Relaxed crystal structures

K2PbCdSe4 (I-42m), relaxed in r2SCAN+rVV10:
{"group": "I-42m", "cell": {"a": 8.034, "c": 7.013}, "sites": [["K", "4c", 0, 0.5, 0], ["Pb", "2a", 0, 0, 0], ["Cd", "2b", 0, 0, 0.5], ["Se", "8i", 0.1777, 0.1777, 0.2441]]}

LiTlCd2Se4 (I-42m), relaxed in r2SCAN+rVV10:
{"group": "I-42m", "cell": {"a": 6.036, "c": 12.109}, "sites": [["Li", "2a", 0, 0, 0], ["Cd", "4d", 0, 0.5, 0.25], ["Tl", "2b", 0, 0, 0.5], ["Se", "8i", 0.2398, 0.2398, 0.1219]]}

Li2PbCd13Se16 (I-42m), relaxed in r2SCAN+rVV10:
{"group": "I-42m", "cell": {"a": 12.171, "c": 12.091}, "sites": [["Pb", "2a", 0, 0, 0], ["Cd", "2b", 0, 0, 0.5], ["Li", "4c", 0, 0.5, 0], ["Cd", "8i", 0.2542, 0.2542, 0.9877], ["Cd", "16j", 0.2601, 0.9946, 0.254], ["Se", "8i", 0.127, 0.127, 0.1272], ["Se", "8i", 0.1257, 0.1257, 0.6255], ["Se", "16j", 0.1199, 0.6194, 0.1191]]}

Li2PbCd13Se16 (I-42m), relaxed in r2SCAN:
{"group": "I-42m", "cell": {"a": 12.241, "c": 12.175}, "sites": [["Pb", "2a", 0, 0, 0], ["Cd", "2b", 0, 0, 0.5], ["Li", "4c", 0, 0.5, 0], ["Cd", "8i", 0.2543, 0.2543, 0.9873], ["Cd", "16j", 0.2596, 0.9942, 0.2542], ["Se", "8i", 0.1266, 0.1266, 0.1268], ["Se", "8i", 0.1258, 0.1258, 0.6249], ["Se", "16j", 0.1205, 0.6199, 0.1201]]}

Li2PbCd21Se24 (R3), relaxed in r2SCAN+rVV10:
{"group": "R3", "cell": {"a": 14.91, "c": 21.073}, "sites": [["Pb", "3a", 0, 0, 0.0001], ["Li", "3a", 0, 0, 0.3341], ["Li", "3a", 0, 0, 0.6669], ["Cd", "9b", 0.4946, -0.0011, -0.0012], ["Cd", "9b", 0.3438, 0.1737, 0.0007], ["Cd", "9b", 0.1737, 0.3441, 0.0004], ["Cd", "9b", 0.1734, -0.0017, 0.1699], ["Cd", "9b", 0.6634, -0.0014, 0.1667], ["Cd", "9b", 0.5035, 0.1684, 0.1613], ["Cd", "9b", 0.174, 0.5067, 0.1701], ["Se", "3a", 0, 0, 0.1267], ["Se", "3a", 0, 0, 0.4528], ["Se", "3a", 0, 0, 0.7877], ["Se", "9b", 0.4962, -0.0032, 0.1255], ["Se", "9b", 0.3332, 0.1677, 0.126], ["Se", "9b", 0.1678, 0.3357, 0.1251], ["Se", "9b", 0.1584, -0.0011, 0.2925], ["Se", "9b", 0.6667, -0.0012, 0.2921], ["Se", "9b", 0.4975, 0.164, 0.2917], ["Se", "9b", 0.1735, 0.505, 0.2944]]}

Li3Cd20SbSe24 (R3), relaxed in r2SCAN+rVV10:
{"group": "R3", "cell": {"a": 14.855, "c": 21.007}, "sites": [["Sb", "3a", 0, 0, -0.0008], ["Cd", "3a", 0, 0, 0.3333], ["Cd", "3a", 0, 0, 0.6609], ["Cd", "9b", 0.5026, -0.0009, 0.0035], ["Cd", "9b", 0.3425, 0.1825, 0.0065], ["Cd", "9b", 0.181, 0.3424, 0.0036], ["Cd", "9b", 0.1806, -0.0016, 0.1638], ["Li", "9b", 0.6635, -0.0016, 0.168], ["Cd", "9b", 0.4974, 0.1624, 0.1553], ["Cd", "9b", 0.164, 0.4962, 0.1642], ["Se", "3a", 0, 0, 0.1203], ["Se", "3a", 0, 0, 0.4587], ["Se", "3a", 0, 0, 0.7888], ["Se", "9b", 0.5058, -0.0019, 0.1281], ["Se", "9b", 0.334, 0.1765, 0.1301], ["Se", "9b", 0.1764, 0.3345, 0.1267], ["Se", "9b", 0.1681, 0.0003, 0.2897], ["Se", "9b", 0.6662, -0.0022, 0.2859], ["Se", "9b", 0.5065, 0.1718, 0.2931], ["Se", "9b", 0.1619, 0.496, 0.2916]]}

Li3Cd20VSe24 (R3), relaxed in r2SCAN+rVV10:
{"group": "R3", "cell": {"a": 14.783, "c": 20.952}, "sites": [["V", "3a", 0, 0, -0.0009], ["Cd", "3a", 0, 0, 0.3344], ["Cd", "3a", 0, 0, 0.6614], ["Cd", "9b", 0.5049, -0.0001, 0.0043], ["Cd", "9b", 0.3387, 0.1776, 0.0056], ["Cd", "9b", 0.1771, 0.3389, 0.002], ["Cd", "9b", 0.1765, -0.0021, 0.1644], ["Li", "9b", 0.6642, -0.0016, 0.1674], ["Cd", "9b", 0.4969, 0.1633, 0.1584], ["Cd", "9b", 0.1633, 0.4946, 0.1642], ["Se", "3a", 0, 0, 0.109], ["Se", "3a", 0, 0, 0.4597], ["Se", "3a", 0, 0, 0.789], ["Se", "9b", 0.5063, -0.0007, 0.1291], ["Se", "9b", 0.3322, 0.1752, 0.1297], ["Se", "9b", 0.1755, 0.3326, 0.1254], ["Se", "9b", 0.1677, -0.0006, 0.2902], ["Se", "9b", 0.6656, -0.0005, 0.2853], ["Se", "9b", 0.5196, 0.1856, 0.2961], ["Se", "9b", 0.1617, 0.4953, 0.2917]]}

Li3Cd28VSe32 (P-43m), relaxed in r2SCAN+rVV10:
{"group": "P-43m", "cell": {"a": 12.106}, "sites": [["V", "1a", 0, 0, 0], ["Li", "3d", 0.5, 0, 0], ["Cd", "3c", 0, 0.5, 0.5], ["Cd", "1b", 0.5, 0.5, 0.5], ["Cd", "12i", 0.2537, 0.2537, 0.9867], ["Cd", "12i", 0.2463, 0.2463, 0.5037], ["Se", "4e", 0.1099, 0.1099, 0.1099], ["Se", "12i", 0.117, 0.117, 0.6199], ["Se", "12i", 0.6273, 0.6273, 0.125], ["Se", "4e", 0.6259, 0.6259, 0.6259]]}

Li3Cd28VSe32 (P-42m), relaxed in r2SCAN+rVV10:
{"group": "P-42m", "cell": {"a": 12.113, "c": 12.122}, "sites": [["V", "1a", 0, 0, 0], ["Li", "2e", 0.5, 0, 0], ["Li", "1d", 0.5, 0.5, 0], ["Cd", "1c", 0, 0, 0.5], ["Cd", "1b", 0.5, 0.5, 0.5], ["Cd", "2f", 0.5, 0, 0.5], ["Cd", "4n", 0.2584, 0.2584, 0.9887], ["Cd", "8o", 0.2568, 0.9913, 0.2485], ["Cd", "4n", 0.2514, 0.2514, 0.5005], ["Cd", "8o", 0.2501, 0.5005, 0.2426], ["Se", "4n", 0.1104, 0.1104, 0.1088], ["Se", "4n", 0.124, 0.124, 0.6262], ["Se", "8o", 0.6192, 0.1185, 0.1165], ["Se", "4n", 0.6221, 0.6221, 0.1202], ["Se", "8o", 0.6263, 0.1252, 0.6277], ["Se", "4n", 0.6251, 0.6251, 0.6275]]}

Li3Cd28VSe32 (P-42m), relaxed in r2SCAN:
{"group": "P-42m", "cell": {"a": 12.186, "c": 12.193}, "sites": [["V", "1a", 0, 0, 0], ["Li", "2e", 0.5, 0, 0], ["Li", "1d", 0.5, 0.5, 0], ["Cd", "1c", 0, 0, 0.5], ["Cd", "1b", 0.5, 0.5, 0.5], ["Cd", "2f", 0.5, 0, 0.5], ["Cd", "4n", 0.259, 0.259, 0.9878], ["Cd", "8o", 0.257, 0.9904, 0.2492], ["Cd", "4n", 0.2516, 0.2516, 0.5001], ["Cd", "8o", 0.2502, 0.5001, 0.2431], ["Se", "4n", 0.1098, 0.1098, 0.1085], ["Se", "4n", 0.1242, 0.1242, 0.6256], ["Se", "8o", 0.6193, 0.1192, 0.1174], ["Se", "4n", 0.6227, 0.6227, 0.1207], ["Se", "8o", 0.6265, 0.1249, 0.6276], ["Se", "4n", 0.6251, 0.6251, 0.6272]]}

Li3Cd28VSe32 (R3), relaxed in r2SCAN+rVV10:
{"group": "R3", "cell": {"a": 17.143, "c": 20.951}, "sites": [["V", "3a", 0, 0, -0.0006], ["Cd", "3a", 0, 0, 0.5], ["Cd", "9b", 0.3294, 0.16, 0.1701], ["Cd", "9b", 0.1644, 0.3349, 0.3325], ["Cd", "9b", 0.084, 0.1759, 0.1653], ["Cd", "9b", 0.9176, 0.8356, 0.8299], ["Li", "9b", 0.2484, 0.0021, -0.0009], ["Cd", "9b", 0.7422, 0.9911, 0.0006], ["Cd", "9b", 0.9127, 0.8287, 0.332], ["Cd", "9b", 0.7459, 0.5021, -0.002], ["Cd", "9b", 0.0832, 0.667, 0.1667], ["Cd", "9b", 0.589, 0.671, 0.1683], ["Se", "3a", 0, 0, 0.1101], ["Se", "3a", 0, 0, 0.6259], ["Se", "9b", 0.3389, 0.1611, 0.2936], ["Se", "9b", 0.1658, 0.3338, 0.4598], ["Se", "9b", 0.0842, 0.1653, 0.2901], ["Se", "9b", 0.9291, 0.8542, 0.9631], ["Se", "9b", 0.2509, 0.0016, 0.117], ["Se", "9b", 0.7523, 0.0029, 0.1253], ["Se", "9b", 0.9159, 0.8327, 0.458], ["Se", "9b", 0.7516, 0.5029, 0.1253], ["Se", "9b", 0.0818, 0.665, 0.2926], ["Se", "9b", 0.589, 0.6628, 0.2928]]}

Li3Cd28VSe32 (R3m), relaxed in r2SCAN+rVV10:
{"group": "R3m", "cell": {"a": 17.116, "c": 21.074}, "sites": [["V", "3a", 0, 0, 0.9957], ["Cd", "3a", 0, 0, 0.4988], ["Cd", "9b", 0.3292, 0.1646, 0.1652], ["Cd", "9b", 0.164, 0.328, 0.3332], ["Li", "9b", 0.0823, 0.1646, 0.1676], ["Cd", "9b", 0.9172, 0.8344, 0.8301], ["Cd", "18c", 0.2508, -0.0047, 0.0062], ["Cd", "9b", 0.9187, 0.8374, 0.3327], ["Cd", "9b", 0.7503, 0.5006, -0.0009], ["Cd", "18c", 0.081, 0.6701, 0.1658], ["Se", "3a", 0, 0, 0.1004], ["Se", "3a", 0, 0, 0.6245], ["Se", "9b", 0.3338, 0.1669, 0.2907], ["Se", "9b", 0.1665, 0.333, 0.4597], ["Se", "9b", 0.0826, 0.1652, 0.2863], ["Se", "9b", 0.9252, 0.8504, 0.9611], ["Se", "18c", 0.24, -0.003, 0.128], ["Se", "9b", 0.916, 0.832, 0.4584], ["Se", "9b", 0.751, 0.502, 0.1249], ["Se", "18c", 0.0809, 0.6656, 0.2918]]}
